Relaxed structures: Fm-3m ScS(100) on C2/c Pd5B2(11-1)

7 cells of ScS(100) on 2 of Pd5B2(11-1), with [013] along [112]; the film is strained by +4.0% and −2.7% in the plane and +0.0% along its normal. The learned potential PET-MAD placed the film on the substrate, for up to three pairs of terminations. DFT then relaxed up to 6 Å on each side of the interface, with the rest of the substrate held and the rest of the film rigid, and the same atoms of each slab alone.

The interface (32 B, 80 Pd, 35 S and 35 Sc atoms), relaxed in r2SCAN+rVV10:
182
Lattice="-4.446 6.9812 0 -9.299 -6.9812 0 0 0 40.32" pbc="T T F"
Pd -11.782 -1.478 7.122
Pd -4.91 -1.478 7.122
Pd -9.152 -6.321 7.375
Pd -6.725 0.66 7.375
Pd -9.911 -3.451 7.595
Pd -7.484 3.53 7.595
B -5.671 -3.406 7.748
Pd -9.383 1.505 7.74
Pd -2.511 1.505 7.74
B -3.245 3.575 7.748
B -11.252 0.448 7.969
B -4.38 0.447 7.969
Pd -7.373 -4.503 8.222
Pd -4.946 2.478 8.222
Pd -7.29 -1.821 8.526
Pd -4.864 5.161 8.526
Pd -9.782 -0.914 9.033
Pd -2.909 -0.914 9.033
B -7.942 0.284 8.976
B -1.069 0.284 8.976
B -8.883 -3.004 9.302
B -6.456 3.977 9.302
Pd -11.78 -2.896 9.562
Pd -4.907 -2.896 9.562
Pd -12.298 -0.042 9.684
Pd -5.425 -0.042 9.684
Pd -9.712 -4.922 9.968
Pd -7.285 2.059 9.968
Pd -9.983 1.417 10.539
Pd -3.111 1.417 10.539
Pd -7.383 -3.453 10.843
Pd -4.957 3.529 10.843
B -10.8 -0.511 11.135
Pd -7.9 -0.494 11.06
B -3.928 -0.511 11.135
Pd -1.028 -0.494 11.06
Pd -9.838 -2.525 11.41
Pd -7.412 4.456 11.41
B -9.379 3.232 11.497
B -2.506 3.232 11.497
Pd -12.373 -1.678 11.985
Pd -5.501 -1.678 11.985
Pd -7.925 -5.877 12.154
Pd -5.498 1.104 12.154
B -8.458 -3.836 12.644
B -6.032 3.145 12.644
Pd -10.423 -4.994 12.694
Pd -7.996 1.987 12.694
Pd -9.957 -0.059 13.011
B -7.074 -0.068 12.989
Pd -3.085 -0.059 13.011
B -0.201 -0.068 12.989
Pd -6.054 -4.12 13.224
Pd -3.627 2.861 13.224
Pd -7.88 -2.005 13.548
Pd -5.454 4.976 13.548
Pd -10.606 -2.634 14.146
Pd -3.733 -2.634 14.146
Pd -12.432 -0.519 14.47
Pd -5.56 -0.519 14.47
Pd -8.529 -4.58 14.683
B -8.986 2.41 14.706
Pd -6.102 2.401 14.683
B -2.113 2.41 14.706
Pd -8.063 0.355 15
Pd -1.19 0.355 15
B -10.028 -0.803 15.05
B -3.155 -0.803 15.05
Pd -3.689 1.232 15.517
Pd -10.56 1.256 15.553
Pd -6.108 -2.971 15.727
Pd -3.692 4.02 15.732
B -6.695 -0.924 16.185
B -4.232 6.086 16.239
Pd -8.658 -2.112 16.276
Pd -6.212 4.887 16.283
B -5.273 2.853 16.539
B -7.627 -4.177 16.579
Pd -10.586 -4.143 16.6
Pd -8.153 2.865 16.627
Pd -11.16 -1.165 16.831
Pd -4.226 -1.192 16.903
Pd -6.086 0.899 17.105
Pd -8.514 -6.053 17.227
Pd -8.813 0.281 17.721
Pd -1.921 0.271 17.775
Pd -3.804 2.347 18.003
Pd -6.698 -1.747 18.139
Pd -10.576 2.376 18.125
Pd -4.331 5.259 18.232
B -9.67 -1.614 18.274
B -2.686 -1.636 18.365
B -10.271 -5.014 18.572
Pd -8.661 -3.699 18.636
Pd -6.288 3.281 18.624
B -8.244 2.117 18.66
Pd -11.188 -2.867 19.042
Pd -4.267 -2.786 19.344
Pd -11.137 -0.19 19.539
Pd -4.223 -0.093 19.616
B -4.871 1.9 19.718
Pd -6.776 0.797 19.8
B -7.128 -5.122 19.868
B -5.902 -1.249 19.928
B -12.951 -1.172 20.058
Pd -8.641 -1.226 20.083
Pd -9.045 -6.082 20.172
Pd -2.345 1.715 20.214
Pd -1.819 -1.323 20.304
Pd -9.286 1.708 20.52
Pd -6.815 -3.13 20.608
Pd -4.146 3.749 20.654
Sc -6.647 2.925 21.41
Sc -10.218 -3.048 21.555
Sc -4.96 -1.903 22.158
Sc -7.039 -5.193 22.502
Sc -8.231 -0.083 22.569
Sc -2.984 0.927 22.569
Sc -4.16 5.913 22.563
S -2.369 -1.626 22.74
S -9.626 -5.497 22.766
S -7.663 -2.607 22.803
S -10.816 -0.695 22.83
S -8.852 2.461 22.81
S -3.268 3.457 22.848
S -5.614 0.55 22.855
Sc -9.611 -5.573 25.332
S -6.974 -5.094 25.281
Sc -7.585 -2.601 25.349
S -4.967 -2.075 25.287
Sc -2.321 -1.601 25.329
S -8.194 -0.094 25.298
S -2.935 0.899 25.299
Sc -3.552 3.414 25.344
S -4.164 5.902 25.294
S -10.203 -3.089 25.379
Sc -10.825 -0.607 25.352
Sc -5.572 0.426 25.371
Sc -8.797 2.403 25.36
S -6.173 2.907 25.352
S -9.607 -5.574 27.944
Sc -6.98 -5.076 27.944
Sc -10.214 -3.081 27.944
S -7.586 -2.582 27.944
Sc -4.958 -2.084 27.944
S -2.33 -1.585 27.944
S -10.82 -0.588 27.944
Sc -8.192 -0.089 27.944
S -5.564 0.409 27.944
Sc -2.936 0.908 27.944
S -8.798 2.404 27.944
Sc -6.17 2.903 27.944
S -3.542 3.401 27.944
Sc -4.148 5.895 27.944
S -6.98 -5.081 30.485
S -10.214 -3.086 30.485
S -4.958 -2.089 30.485
S -8.192 -0.094 30.485
S -2.936 0.903 30.485
S -6.17 2.898 30.485
S -4.149 5.89 30.485
Sc -9.607 -5.58 30.567
Sc -7.585 -2.588 30.567
Sc -2.329 -1.59 30.567
Sc -10.819 -0.593 30.567
Sc -5.563 0.404 30.567
Sc -8.797 2.399 30.567
Sc -3.542 3.396 30.567
Sc -6.982 -5.08 32.943
Sc -10.215 -3.085 32.943
Sc -4.96 -2.088 32.943
Sc -8.194 -0.093 32.943
Sc -2.938 0.904 32.943
Sc -6.172 2.899 32.943
Sc -4.15 5.891 32.943
S -9.607 -5.578 33.242
S -7.586 -2.586 33.242
S -2.33 -1.589 33.242
S -10.82 -0.592 33.242
S -5.564 0.405 33.242
S -8.798 2.4 33.242
S -3.542 3.397 33.242

The strained slab of Fm-3m ScS(100) alone (35 S and 35 Sc atoms), relaxed in r2SCAN+rVV10:
70
Lattice="-4.446 6.9812 0 -9.299 -6.9812 0 0 0 24" pbc="T T F"
S -9.594 -5.576 6.658
S -7.572 -2.584 6.658
S -2.316 -1.587 6.658
S -10.806 -0.59 6.658
S -5.55 0.408 6.658
S -8.784 2.402 6.658
S -3.528 3.4 6.658
Sc -6.966 -5.078 6.994
Sc -10.2 -3.083 6.994
Sc -4.945 -2.086 6.994
Sc -8.179 -0.091 6.994
Sc -2.923 0.906 6.994
Sc -6.157 2.901 6.994
Sc -4.135 5.893 6.994
Sc -9.593 -5.577 9.335
Sc -7.571 -2.585 9.335
Sc -2.315 -1.587 9.335
Sc -10.806 -0.59 9.335
Sc -5.549 0.407 9.335
Sc -8.783 2.402 9.335
Sc -3.529 3.399 9.335
S -6.965 -5.078 9.46
S -10.199 -3.083 9.46
S -4.943 -2.086 9.46
S -8.177 -0.091 9.46
S -2.922 0.906 9.46
S -6.156 2.901 9.46
S -4.134 5.893 9.46
S -9.592 -5.574 12.004
Sc -6.965 -5.075 12.004
Sc -10.198 -3.081 12.004
S -7.571 -2.582 12.004
Sc -4.943 -2.083 12.004
S -2.315 -1.585 12.004
S -10.805 -0.587 12.004
Sc -8.177 -0.089 12.004
S -5.549 0.41 12.004
Sc -2.921 0.909 12.004
S -8.783 2.405 12.004
Sc -6.155 2.903 12.004
S -3.527 3.402 12.004
Sc -4.133 5.895 12.004
S -6.965 -5.08 14.544
S -10.198 -3.086 14.544
S -4.943 -2.088 14.544
S -8.177 -0.094 14.544
S -2.921 0.904 14.544
S -6.155 2.898 14.544
S -4.133 5.89 14.544
Sc -9.592 -5.579 14.627
Sc -7.57 -2.587 14.627
Sc -2.314 -1.59 14.627
Sc -10.804 -0.592 14.627
Sc -5.548 0.405 14.627
Sc -8.782 2.399 14.627
Sc -3.526 3.397 14.627
Sc -6.967 -5.079 17.002
Sc -10.2 -3.085 17.002
Sc -4.945 -2.087 17.002
Sc -8.179 -0.093 17.002
Sc -2.923 0.905 17.002
Sc -6.157 2.899 17.002
Sc -4.135 5.891 17.002
S -9.592 -5.578 17.302
S -7.571 -2.586 17.302
S -2.315 -1.589 17.302
S -10.804 -0.591 17.302
S -5.549 0.406 17.302
S -8.783 2.401 17.302
S -3.527 3.398 17.302
